Relaxed structures from a DFT study of an adatom of Pt on free-standing monolayer InSe

They can include metastable forms and reference structures, such as a clean host or a free molecule. Learned potentials proposed many of the starting structures, and made any amorphous part.

A slab (In72PtSe72), relaxed in HSE06:
145
Lattice="24.2335 0 0 -12.1167 20.9868 0 0 0 21" pbc="T T F"
Se -7.986 16.273 7.574
Se 8.068 2.336 7.692
Se 12.107 2.341 7.686
Se 16.147 2.34 7.696
Se 20.187 2.33 7.728
Se -2.014 5.816 7.711
Se 2.017 5.808 7.73
Se 6.049 5.831 7.703
Se 10.087 5.839 7.695
Se 14.126 5.839 7.686
Se 18.171 5.833 7.694
Se -4.026 9.316 7.684
Se 0.013 9.314 7.705
Se 4.046 9.326 7.714
Se 8.075 9.339 7.703
Se 12.111 9.339 7.693
Se 16.149 9.334 7.684
Se -6.033 12.805 7.675
Se -1.996 12.814 7.684
Se 2.039 12.825 7.705
Se 6.078 12.843 7.729
Se 14.125 12.842 7.721
Se -4.007 16.316 7.674
Se 0.019 16.322 7.683
Se 4.056 16.329 7.71
Se 12.08 16.345 7.747
Se -10.132 19.848 7.743
Se -6.076 19.827 7.722
Se -2.026 19.828 7.684
Se 2.017 19.827 7.693
Se 6.059 19.833 7.728
Se -0.008 2.289 7.806
Se 4.022 2.317 7.763
Se 10.104 12.852 7.762
Se 8.114 16.356 7.804
Se 10.102 19.822 7.832
In -10.009 17.444 8.772
In 12.111 0.009 8.939
In 10.089 3.504 8.944
In 14.125 3.507 8.942
In -4.038 6.989 8.949
In 12.109 7.004 8.944
In 16.148 7 8.94
In -6.049 10.475 8.933
In -2.01 10.484 8.945
In -8.046 13.983 8.917
In -4.016 13.981 8.927
In 0.015 13.992 8.944
In -6.033 17.47 8.917
In -1.996 17.494 8.933
In 2.028 17.496 8.948
In 8.081 0.009 8.952
In 16.143 0.013 8.958
In 20.17 0.017 9.017
In 2.008 3.496 9.024
In 6.062 3.505 8.966
In 18.161 3.506 8.959
In 22.193 3.501 8.998
In -0.001 6.987 8.973
In 4.035 6.993 8.97
In 8.069 7.004 8.953
In 2.025 10.493 8.961
In 6.061 10.503 8.97
In 10.095 10.492 8.966
In 14.133 10.491 8.952
In 4.048 14 8.972
In 8.076 14.008 9.023
In 12.127 14.017 9.001
In 6.048 17.509 8.997
In -8.093 20.969 9.001
In 10.105 17.511 9.123
In 12.106 20.972 9.124
In -9.775 17.311 11.554
In 8.078 0.007 11.749
In 12.102 0.012 11.738
In 10.088 3.505 11.744
In 14.116 3.512 11.74
In 12.109 7.005 11.744
In 16.141 7.007 11.739
In 20.187 7.003 11.748
In -2.012 10.487 11.744
In 18.186 10.469 11.731
In -8.022 13.942 11.722
In -4.01 13.978 11.725
In 0.011 13.993 11.744
In -5.985 17.47 11.722
In -1.99 17.496 11.73
In 2.011 17.497 11.747
In 16.118 0.02 11.757
In 20.113 0.05 11.815
In 1.991 3.491 11.82
In 6.065 3.514 11.76
In 18.141 3.525 11.757
In 22.176 3.527 11.792
In -0.005 6.995 11.773
In 4.032 6.996 11.77
In 8.068 7.004 11.753
In 2.021 10.495 11.759
In 6.057 10.503 11.77
In 10.089 10.485 11.761
In 14.133 10.495 11.75
In 4.039 14 11.772
In 8.071 14.023 11.82
In 12.117 14.03 11.804
In 6.016 17.511 11.792
In -8.11 20.97 11.805
In 10.12 17.537 11.931
In 12.093 20.942 11.932
Se 4.063 2.343 13.016
Se 8.08 2.333 13.009
Se 12.104 2.34 12.996
Se 16.123 2.353 13.007
Se 20.14 2.387 13.049
Se 2.016 5.844 13.038
Se 6.06 5.84 13.019
Se 10.092 5.836 12.997
Se 14.125 5.841 12.997
Se -2.041 5.865 13.03
Se 18.155 5.857 13.003
Se -4.035 9.331 13.002
Se 0 9.334 13.012
Se 4.037 9.331 13.017
Se 8.073 9.326 13.019
Se 12.119 9.33 13.009
Se 16.157 9.335 12.996
Se -6.019 12.797 12.985
Se -2.005 12.82 12.995
Se 2.016 12.826 13.011
Se 6.046 12.825 13.037
Se 10.101 12.804 13.017
Se 14.172 12.832 12.992
Se -7.937 16.245 13.041
Se -3.991 16.308 12.985
Se 0.001 16.322 13.001
Se 3.999 16.328 13.03
Se -6.043 19.791 12.991
Se -2.022 19.82 12.995
Se 1.988 19.828 13.003
Se 5.985 19.844 13.048
Se -0.062 2.386 13.059
Se 8 16.353 13.06
Pt 12.734 18.305 13.082
Se 9.961 19.902 13.167
Se 11.8 16.102 13.42
Se -10.058 20.214 13.426

A slab (In72PtSe72), relaxed in HSE06:
145
Lattice="24.2335 0 0 -12.1167 20.9868 0 0 0 21" pbc="T T F"
Se -0.002 2.439 7.573
Se 4.031 2.315 7.721
Se 8.071 2.324 7.692
Se 12.115 2.322 7.693
Se 16.158 2.325 7.689
Se 20.199 2.321 7.714
Se 6.056 5.824 7.683
Se 10.095 5.82 7.684
Se 14.135 5.821 7.683
Se 18.174 5.826 7.681
Se -2.028 5.868 7.671
Se 2.025 5.865 7.673
Se -4.046 9.349 7.682
Se 4.043 9.348 7.683
Se 8.078 9.325 7.691
Se 12.116 9.319 7.693
Se 16.154 9.326 7.691
Se -0.001 9.358 7.683
Se -6.07 12.841 7.71
Se -2.028 12.847 7.705
Se 2.026 12.847 7.703
Se 6.069 12.84 7.708
Se 10.105 12.823 7.725
Se 14.128 12.824 7.727
Se -4.063 16.336 7.73
Se -0.001 16.334 7.713
Se 4.06 16.335 7.725
Se -2.028 19.816 7.703
Se 2.023 19.816 7.701
Se 10.091 19.78 7.732
Se -8.121 16.341 7.803
Se 8.121 16.341 7.799
Se 12.118 16.331 7.826
Se -10.101 19.783 7.753
Se -6.086 19.817 7.764
Se 6.078 19.817 7.754
In -0.011 0.104 8.773
In -2.016 3.536 8.912
In 2.012 3.533 8.915
In 10.094 3.491 8.942
In 14.136 3.491 8.941
In 18.167 3.501 8.947
In -4.054 7.018 8.93
In -0.002 7.025 8.926
In 4.051 7.017 8.932
In 8.079 6.99 8.937
In 12.115 6.984 8.939
In 16.152 6.991 8.937
In -2.026 10.511 8.944
In 2.024 10.511 8.943
In 6.065 10.502 8.947
In 18.167 10.502 8.947
In 4.011 0 9.005
In 8.081 0.002 8.966
In 16.149 0.003 8.962
In 20.218 0 8.987
In 6.063 3.499 8.951
In 10.099 10.48 8.955
In 14.133 10.48 8.956
In -4.05 13.999 8.972
In -0.001 14.001 8.96
In 4.048 13.999 8.969
In 8.087 13.976 8.994
In 12.116 13.966 9.012
In 16.145 13.976 8.996
In -6.07 17.483 9.025
In -2.027 17.49 8.97
In 2.026 17.49 8.967
In 6.068 17.483 9.018
In -0.002 20.979 8.951
In 10.118 17.49 9.114
In 14.116 17.486 9.122
In -0.031 0.366 11.556
In 6.059 3.497 11.749
In 10.094 3.489 11.742
In 14.136 3.49 11.74
In 18.17 3.499 11.745
In -2.041 3.578 11.717
In 2.034 3.571 11.72
In -0.001 7.031 11.724
In 4.055 7.021 11.729
In 8.076 6.981 11.736
In 12.115 6.975 11.738
In 16.154 6.981 11.736
In 20.175 7.022 11.728
In -2.024 10.506 11.743
In 2.023 10.507 11.743
In 6.058 10.488 11.746
In 18.174 10.485 11.746
In 8.091 0 11.76
In 16.144 0.002 11.757
In 10.092 10.454 11.754
In 14.139 10.453 11.755
In 12.117 13.9 11.81
In 16.162 13.945 11.791
In -4.044 13.99 11.772
In 0.001 13.996 11.758
In 4.045 13.992 11.77
In 8.074 13.95 11.788
In -6.079 17.471 11.822
In -2.024 17.487 11.769
In 2.026 17.487 11.767
In 6.082 17.474 11.814
In -8.114 20.968 11.808
In 0 20.978 11.751
In 8.111 20.974 11.789
In 10.154 17.494 11.923
In 14.092 17.485 11.93
Se 8.075 2.336 13.007
Se 12.116 2.328 12.995
Se 16.156 2.337 13.005
Se 4.015 2.362 12.992
Se 20.213 2.362 12.985
Se -0.006 2.496 13.035
Se 6.052 5.831 12.994
Se 10.094 5.818 12.994
Se 14.137 5.818 12.994
Se 18.179 5.831 12.992
Se -2.029 5.883 12.984
Se 2.025 5.88 12.983
Se -4.037 9.333 13
Se 0 9.346 12.993
Se 4.036 9.333 12.999
Se 8.065 9.3 13.001
Se 12.116 9.292 13.005
Se 16.167 9.3 13.001
Se -6.04 12.79 13.029
Se -2.015 12.826 13.011
Se 2.017 12.827 13.01
Se 6.041 12.795 13.027
Se 10.079 12.755 13.044
Se 14.154 12.754 13.045
Se -4.029 16.315 13.038
Se 0.002 16.324 13.015
Se 4.034 16.318 13.034
Se -6.039 19.838 13.018
Se -2.012 19.821 13.018
Se 2.014 19.822 13.016
Se 6.045 19.842 13.01
Se -8.059 16.241 13.062
Se 8.067 16.251 13.053
Pt 12.124 19.363 13.081
Se 12.117 16.167 13.163
Se -9.737 19.65 13.427
Se 9.747 19.669 13.41

A slab (In72PtSe72, charge -1, net moment 1 μB), relaxed in HSE06:
145
Lattice="24.2335 0 0 -12.1167 20.9868 0 0 0 21" pbc="T T F"
Se -10.014 19.752 7.485
Se 4.011 2.326 7.619
Se 8.066 2.331 7.578
Se 12.112 2.333 7.586
Se 16.157 2.343 7.613
Se -0.04 2.391 7.576
Se 6.044 5.826 7.588
Se 10.084 5.834 7.579
Se 14.125 5.836 7.586
Se 18.169 5.825 7.615
Se -4.031 9.315 7.604
Se 0.001 9.307 7.62
Se 4.033 9.325 7.601
Se 8.068 9.334 7.592
Se 12.107 9.336 7.582
Se 16.153 9.332 7.588
Se -6.044 12.814 7.587
Se -2.003 12.812 7.604
Se 2.033 12.823 7.611
Se 6.061 12.835 7.603
Se 10.099 12.84 7.598
Se 14.131 12.836 7.596
Se -8.059 16.303 7.594
Se -4.015 16.31 7.589
Se 0.025 16.322 7.604
Se 4.063 16.341 7.624
Se 8.077 16.344 7.638
Se -6.029 19.804 7.581
Se -2 19.815 7.58
Se 2.042 19.824 7.602
Se 10.073 19.84 7.626
Se -2.03 5.787 7.703
Se 2.003 5.813 7.656
Se 12.108 16.35 7.661
Se 6.114 19.86 7.733
Se 20.203 2.32 7.75
In 0.094 0 8.731
In 12.13 -0.001 8.84
In 6.044 3.493 8.844
In 10.085 3.499 8.83
In 14.128 3.504 8.846
In 8.063 6.996 8.837
In 12.103 7.003 8.832
In 16.145 7 8.846
In -6.053 10.485 8.844
In 10.09 10.507 8.841
In 14.129 10.501 8.837
In -8.066 13.98 8.844
In -4.027 13.98 8.846
In -6.043 17.473 8.839
In -2.002 17.486 8.843
In -8.077 20.951 8.822
In -4.022 20.982 8.831
In 16.154 0.021 8.892
In 1.976 3.463 8.894
In 18.154 3.51 8.91
In -0.01 6.989 8.916
In 4.035 6.995 8.864
In 20.175 6.994 8.89
In -2.016 10.481 8.866
In 2.018 10.488 8.864
In 6.05 10.503 8.851
In 0.013 13.989 8.857
In 4.05 14.005 8.866
In 8.081 14.009 8.866
In 12.113 14.003 8.87
In -10.074 17.496 8.876
In 2.04 17.497 8.868
In 6.074 17.497 8.926
In 10.091 17.537 8.939
In 20.263 -0.002 9.047
In -2.002 3.468 9.015
In 12.191 20.26 11.42
In 12.112 0 11.639
In 6.036 3.487 11.641
In 10.074 3.501 11.628
In 14.1 3.512 11.644
In 8.058 6.994 11.636
In 12.093 7.006 11.63
In 16.125 7.018 11.644
In -6.057 10.49 11.642
In 6.051 10.505 11.65
In 10.086 10.504 11.64
In 14.126 10.5 11.635
In -8.053 13.96 11.641
In -4.023 13.98 11.646
In -6.026 17.468 11.639
In -1.997 17.486 11.642
In -8.055 20.944 11.623
In -4.02 20.981 11.627
In 16.12 0.02 11.683
In 1.94 3.416 11.698
In 18.095 3.548 11.705
In -0.025 6.978 11.712
In 4.028 6.992 11.658
In 20.163 7.015 11.683
In -2.016 10.485 11.667
In 2.018 10.49 11.664
In 0.014 13.99 11.655
In 4.053 14.008 11.666
In 8.088 14.023 11.662
In 12.118 13.99 11.666
In -10.025 17.433 11.684
In 2.042 17.497 11.669
In 6.101 17.521 11.723
In 10.237 17.666 11.749
In 22.227 3.414 11.828
In 20.303 0.053 11.868
Se 4.04 2.292 12.882
Se 8.068 2.326 12.884
Se 12.082 2.336 12.888
Se 16.079 2.357 12.939
Se 2.032 5.813 12.899
Se 6.054 5.819 12.899
Se 10.08 5.831 12.884
Se 14.102 5.848 12.892
Se -2.078 5.877 12.94
Se 18.118 5.889 12.939
Se 0.004 9.337 12.931
Se 4.043 9.328 12.91
Se 8.071 9.324 12.89
Se 12.105 9.332 12.888
Se 16.141 9.347 12.895
Se -4.051 9.355 12.923
Se -6.036 12.81 12.903
Se -2.005 12.825 12.906
Se 2.03 12.827 12.909
Se 6.067 12.828 12.908
Se 10.096 12.817 12.909
Se 14.151 12.814 12.9
Se -7.994 16.259 12.92
Se -4.004 16.31 12.896
Se 0.014 16.321 12.905
Se 4.048 16.328 12.931
Se 8.135 16.327 12.903
Se 12.183 16.285 12.948
Se -6.012 19.803 12.879
Se -2.013 19.817 12.895
Se 1.982 19.825 12.925
Se 5.99 19.864 12.932
Se 20.06 2.439 13.036
Se -9.939 19.73 12.97
Pt 22.925 0.679 13.065
Se 0.014 2.679 13.326
Se 9.667 19.593 13.515

A slab (In72PtSe72, charge -1, net moment 1 μB), relaxed in HSE06:
145
Lattice="24.2335 0 0 -12.1167 20.9868 0 0 0 21" pbc="T T F"
Se 0 2.434 7.581
Se 4.032 2.318 7.721
Se 8.072 2.325 7.69
Se 12.116 2.323 7.691
Se 16.16 2.326 7.687
Se 20.202 2.321 7.715
Se 6.058 5.825 7.683
Se 10.096 5.822 7.683
Se 14.136 5.822 7.681
Se 18.175 5.827 7.68
Se -2.026 5.866 7.672
Se 2.027 5.865 7.674
Se -4.044 9.35 7.681
Se 4.045 9.349 7.683
Se 8.079 9.327 7.692
Se 12.116 9.321 7.692
Se 16.154 9.328 7.69
Se 0.001 9.358 7.683
Se -6.069 12.841 7.707
Se -2.027 12.848 7.703
Se 2.027 12.847 7.704
Se 6.07 12.841 7.708
Se 10.105 12.824 7.727
Se 14.129 12.825 7.726
Se -4.061 16.336 7.728
Se 0 16.335 7.712
Se 4.061 16.336 7.726
Se -2.026 19.816 7.7
Se 2.024 19.816 7.699
Se 10.099 19.782 7.745
Se -8.12 16.341 7.799
Se 8.121 16.341 7.8
Se 12.117 16.331 7.827
Se -10.1 19.783 7.752
Se -6.081 19.816 7.759
Se 6.078 19.815 7.754
In -0.003 0.103 8.791
In -2.014 3.535 8.916
In 2.013 3.534 8.919
In 10.095 3.492 8.941
In 14.137 3.492 8.939
In 18.168 3.501 8.947
In -4.052 7.018 8.929
In 0 7.025 8.926
In 4.052 7.018 8.932
In 8.08 6.991 8.938
In 12.116 6.985 8.938
In 16.153 6.991 8.935
In -6.065 10.503 8.945
In -2.025 10.511 8.943
In 2.025 10.511 8.944
In 6.066 10.503 8.947
In -0.001 20.979 8.949
In 4.014 -0.001 8.999
In 8.083 0.003 8.963
In 16.15 0.004 8.959
In 20.218 0 8.989
In 6.065 3.5 8.952
In 10.1 10.48 8.956
In 14.134 10.481 8.955
In -4.049 14 8.97
In 0 14.001 8.959
In 4.049 14 8.97
In 8.087 13.977 8.995
In 12.117 13.967 9.013
In 16.147 13.977 8.995
In -6.069 17.484 9.022
In -2.026 17.492 8.968
In 2.026 17.492 8.967
In 6.069 17.485 9.019
In 10.117 17.489 9.116
In 14.118 17.487 9.119
In -0.007 0.358 11.58
In 10.095 3.491 11.743
In 14.137 3.491 11.741
In 18.171 3.502 11.748
In -2.037 3.572 11.724
In 2.038 3.571 11.727
In 0 7.031 11.728
In 4.057 7.02 11.732
In 8.078 6.983 11.74
In 12.117 6.976 11.739
In 16.155 6.983 11.737
In 20.177 7.021 11.73
In -2.023 10.507 11.745
In 2.024 10.508 11.746
In 6.059 10.488 11.749
In 18.175 10.487 11.747
In 8.092 0.003 11.761
In 16.142 0.004 11.757
In 6.061 3.5 11.753
In 10.094 10.455 11.758
In 14.14 10.455 11.757
In 8.074 13.949 11.792
In 12.118 13.902 11.814
In 16.162 13.948 11.792
In -4.043 13.992 11.773
In 0.001 13.997 11.76
In 4.045 13.993 11.773
In -6.08 17.474 11.822
In -2.024 17.488 11.77
In 2.025 17.488 11.769
In 6.081 17.475 11.819
In -8.112 20.974 11.805
In 0 20.98 11.751
In 8.111 20.979 11.795
In 10.148 17.486 11.926
In 14.087 17.481 11.927
Se 8.078 2.338 13.01
Se 12.117 2.33 12.996
Se 16.156 2.338 13.007
Se 4.021 2.364 12.997
Se 20.211 2.365 12.992
Se -0.002 2.496 13.048
Se 6.055 5.834 12.999
Se 10.096 5.819 12.997
Se 14.138 5.819 12.995
Se 18.179 5.834 12.996
Se -2.028 5.881 12.986
Se 2.027 5.881 12.988
Se -4.037 9.333 13.001
Se 0 9.347 12.997
Se 4.037 9.334 13.003
Se 8.067 9.303 13.005
Se 12.117 9.293 13.008
Se 16.167 9.302 13.003
Se -6.04 12.793 13.031
Se -2.015 12.827 13.013
Se 2.017 12.828 13.014
Se 6.041 12.795 13.031
Se 10.08 12.756 13.049
Se 14.155 12.756 13.048
Se -4.03 16.317 13.039
Se 0.001 16.325 13.018
Se 4.032 16.319 13.038
Se -6.039 19.842 13.017
Se -2.011 19.822 13.02
Se 2.014 19.823 13.018
Se 6.043 19.844 13.011
Se -8.062 16.245 13.063
Se 8.065 16.249 13.061
Pt 12.121 19.329 13.077
Se 12.116 16.166 13.176
Se -9.742 19.656 13.419
Se 9.748 19.667 13.41

A slab (In72PtSe72, charge -1, net moment 1 μB), relaxed in HSE06:
145
Lattice="24.2335 0 0 -12.1167 20.9868 0 0 0 21" pbc="T T F"
Se 0.017 2.44 7.485
Se 8.064 2.324 7.605
Se 12.116 2.32 7.598
Se 16.166 2.321 7.591
Se 20.214 2.31 7.622
Se 6.053 5.818 7.602
Se 10.096 5.816 7.588
Se 14.14 5.816 7.583
Se 18.183 5.82 7.582
Se -2.02 5.865 7.585
Se 2.028 5.853 7.599
Se -4.043 9.349 7.584
Se 4.042 9.344 7.592
Se 8.077 9.321 7.593
Se 12.118 9.314 7.591
Se 16.158 9.322 7.591
Se 0 9.355 7.594
Se -6.072 12.844 7.608
Se -2.03 12.848 7.609
Se 2.024 12.845 7.609
Se 6.066 12.836 7.608
Se 10.106 12.821 7.619
Se 14.127 12.822 7.619
Se -4.067 16.335 7.632
Se -0.005 16.335 7.616
Se 4.055 16.332 7.624
Se -10.105 19.792 7.635
Se -2.029 19.818 7.61
Se 2.024 19.816 7.605
Se 10.06 19.752 7.569
Se 4.019 2.309 7.673
Se 8.12 16.332 7.705
Se -8.138 16.352 7.737
Se -6.081 19.812 7.651
Se 6.08 19.814 7.657
Se 12.124 16.336 7.755
In 24.174 0.081 8.733
In -1.987 3.517 8.825
In 10.09 3.484 8.847
In 14.144 3.484 8.841
In 18.188 3.488 8.847
In -4.043 7.013 8.835
In 0.008 7.016 8.844
In 4.042 7.009 8.849
In 8.076 6.985 8.842
In 12.118 6.98 8.838
In 16.162 6.984 8.834
In -6.064 10.506 8.846
In -2.025 10.51 8.848
In 6.064 10.5 8.849
In 1.997 3.511 8.884
In 6.051 3.489 8.878
In 2.024 10.508 8.852
In 10.1 10.481 8.85
In 14.136 10.483 8.851
In -4.055 14.004 8.874
In -0.004 14.002 8.862
In 4.049 13.999 8.87
In 8.089 13.973 8.893
In 12.118 13.968 8.916
In 16.139 13.981 8.898
In -6.073 17.499 8.934
In -2.036 17.492 8.872
In 2.025 17.49 8.868
In 6.069 17.482 8.917
In -4.056 20.98 8.873
In -0.003 20.975 8.856
In 4.043 20.983 8.866
In 8.131 20.965 8.894
In 10.114 17.519 9.016
In -8.126 20.958 8.95
In -10.129 17.549 9.052
In 0.599 0.439 11.417
In -1.993 3.54 11.626
In 10.095 3.483 11.646
In 14.149 3.481 11.64
In 18.197 3.483 11.644
In -4.043 7.016 11.631
In 0.003 7.033 11.644
In 4.055 7.032 11.646
In 8.079 6.982 11.64
In 12.121 6.969 11.635
In 16.166 6.973 11.633
In -6.055 10.49 11.644
In -2.027 10.513 11.647
In 6.061 10.495 11.647
In 10.094 10.455 11.648
In 14.143 10.455 11.649
In 6.06 3.5 11.674
In 2.028 3.587 11.691
In 2.023 10.512 11.651
In 12.114 13.899 11.711
In -4.055 14.004 11.675
In -0.004 14.003 11.66
In 4.047 13.997 11.671
In 8.078 13.952 11.686
In 16.157 13.952 11.689
In -6.105 17.506 11.731
In -2.038 17.492 11.673
In 2.025 17.489 11.668
In 6.088 17.475 11.713
In -4.061 20.98 11.669
In 0 20.974 11.655
In 4.052 20.979 11.66
In 8.197 20.958 11.698
In 3.844 0.024 11.76
In 10.164 17.54 11.829
In 14.037 17.561 11.871
Se 8.088 2.335 12.917
Se 12.125 2.327 12.895
Se 16.169 2.333 12.903
Se 20.23 2.351 12.883
Se 6.062 5.848 12.907
Se 10.101 5.817 12.894
Se 14.145 5.813 12.889
Se 18.187 5.823 12.888
Se -2.028 5.88 12.883
Se 2.035 5.934 12.926
Se -4.038 9.335 12.9
Se 8.07 9.305 12.9
Se 12.119 9.288 12.897
Se 16.17 9.295 12.893
Se -0.004 9.363 12.901
Se 4.043 9.354 12.908
Se 10.075 12.745 12.944
Se 14.154 12.746 12.945
Se -6.043 12.791 12.93
Se -2.022 12.836 12.911
Se 2.015 12.837 12.911
Se 6.042 12.8 12.928
Se -8.083 16.244 12.939
Se 8.066 16.247 12.941
Se -4.044 16.326 12.938
Se -0.004 16.33 12.914
Se 4.031 16.321 12.934
Se -2.018 19.826 12.916
Se 2.023 19.823 12.914
Se 6.073 19.84 12.9
Se -6.072 19.862 12.917
Se 4.039 2.405 12.951
Se -0.005 2.517 12.979
Se 12.092 16.156 13.039
Pt 12.196 19.523 13.061
Se 9.803 19.661 13.325
Se -9.672 19.569 13.515

A slab (In72PtSe72, charge -2), relaxed in HSE06:
145
Lattice="24.2335 0 0 -12.1167 20.9868 0 0 0 21" pbc="T T F"
Se 0.028 2.408 7.443
Se 10.042 19.744 7.445
Se -6.019 19.768 7.422
Se 8.052 2.321 7.506
Se 12.113 2.319 7.487
Se 16.165 2.32 7.488
Se 20.222 2.31 7.536
Se 2.028 5.83 7.534
Se 6.049 5.822 7.509
Se 10.091 5.815 7.48
Se 14.138 5.815 7.475
Se 18.186 5.818 7.478
Se -2.012 5.855 7.497
Se -4.036 9.342 7.482
Se 0.007 9.346 7.503
Se 4.044 9.342 7.503
Se 8.076 9.327 7.492
Se 12.116 9.315 7.485
Se 16.158 9.32 7.481
Se -6.066 12.838 7.493
Se -2.021 12.839 7.505
Se 2.032 12.843 7.514
Se 6.073 12.841 7.517
Se 10.107 12.828 7.518
Se 14.125 12.823 7.509
Se -4.055 16.318 7.517
Se 0.006 16.33 7.508
Se 4.064 16.333 7.528
Se -2.02 19.816 7.499
Se 2.025 19.815 7.501
Se 4.012 2.307 7.563
Se 8.133 16.34 7.635
Se -10.108 19.821 7.623
Se 6.075 19.816 7.564
Se -8.148 16.361 7.65
Se 12.136 16.352 7.688
In -1.968 3.503 8.75
In 10.076 3.476 8.736
In 14.138 3.481 8.732
In 18.192 3.483 8.746
In -4.035 7.004 8.736
In 8.071 6.985 8.74
In 12.112 6.978 8.728
In 16.163 6.981 8.724
In -6.06 10.505 8.734
In -2.018 10.504 8.748
In 10.1 10.489 8.746
In 14.136 10.488 8.74
In -4.086 20.95 8.747
In 24.121 0.048 8.764
In 2.015 3.467 8.836
In 6.021 3.474 8.776
In 0.014 7.004 8.761
In 4.037 7.002 8.764
In 2.027 10.505 8.759
In 6.065 10.503 8.755
In -4.051 14 8.766
In 0 14.002 8.759
In 4.055 14.003 8.776
In 8.098 13.98 8.809
In 12.122 13.978 8.818
In 16.144 13.988 8.784
In -6.062 17.525 8.805
In -2.034 17.489 8.756
In 2.029 17.49 8.766
In 6.076 17.488 8.831
In -0.008 20.972 8.75
In 4.039 20.983 8.767
In 8.145 20.952 8.796
In 10.129 17.556 8.94
In -7.999 20.925 8.904
In -10.119 17.586 9.003
In 0.708 0.413 11.403
In -1.983 3.53 11.549
In 10.08 3.472 11.533
In 14.138 3.476 11.531
In 18.193 3.482 11.541
In -4.037 7.011 11.531
In 8.075 6.987 11.536
In 12.114 6.966 11.524
In 16.165 6.97 11.522
In -6.049 10.485 11.532
In -2.025 10.518 11.547
In 10.093 10.46 11.543
In 14.146 10.454 11.537
In -0.031 20.972 11.547
In 6.04 3.497 11.575
In 0.003 7.034 11.561
In 4.052 7.034 11.561
In 2.024 10.517 11.558
In 6.066 10.507 11.553
In 12.117 13.891 11.609
In 16.173 13.94 11.571
In -4.059 14.014 11.565
In -0.005 14.01 11.557
In 4.052 14.007 11.577
In 8.094 13.976 11.602
In -2.048 17.496 11.556
In 2.026 17.492 11.567
In 6.103 17.487 11.626
In -6.122 17.558 11.611
In -4.161 20.954 11.552
In 4.035 20.98 11.56
In 8.199 20.958 11.604
In 3.563 0.109 11.698
In 2.038 3.568 11.651
In 14.058 17.54 11.829
In 10.236 17.621 11.76
Se 8.08 2.321 12.792
Se 12.115 2.327 12.787
Se 16.156 2.337 12.798
Se 20.213 2.356 12.786
Se 10.098 5.812 12.782
Se 14.14 5.813 12.777
Se 18.181 5.826 12.783
Se -2.033 5.888 12.797
Se 6.071 5.861 12.808
Se 2.032 5.957 12.849
Se -4.037 9.334 12.795
Se 8.074 9.31 12.799
Se 12.12 9.285 12.784
Se 16.172 9.291 12.78
Se -0.006 9.376 12.808
Se 4.047 9.368 12.815
Se 14.165 12.737 12.834
Se -6.032 12.776 12.822
Se -2.024 12.844 12.804
Se 2.016 12.847 12.812
Se 6.05 12.814 12.833
Se -8.035 16.208 12.833
Se -4.054 16.337 12.812
Se -0.008 16.337 12.806
Se 4.034 16.329 12.837
Se 8.102 16.279 12.834
Se -2.06 19.832 12.786
Se 1.999 19.826 12.809
Se -6.165 19.882 12.813
Se 6.051 19.851 12.803
Se -0.02 2.526 12.919
Se 4.068 2.462 12.934
Se 10.079 12.738 12.851
Se 12.095 16.12 12.953
Pt 12.134 19.501 13.053
Se 9.743 19.701 13.295
Se -9.741 19.415 13.578
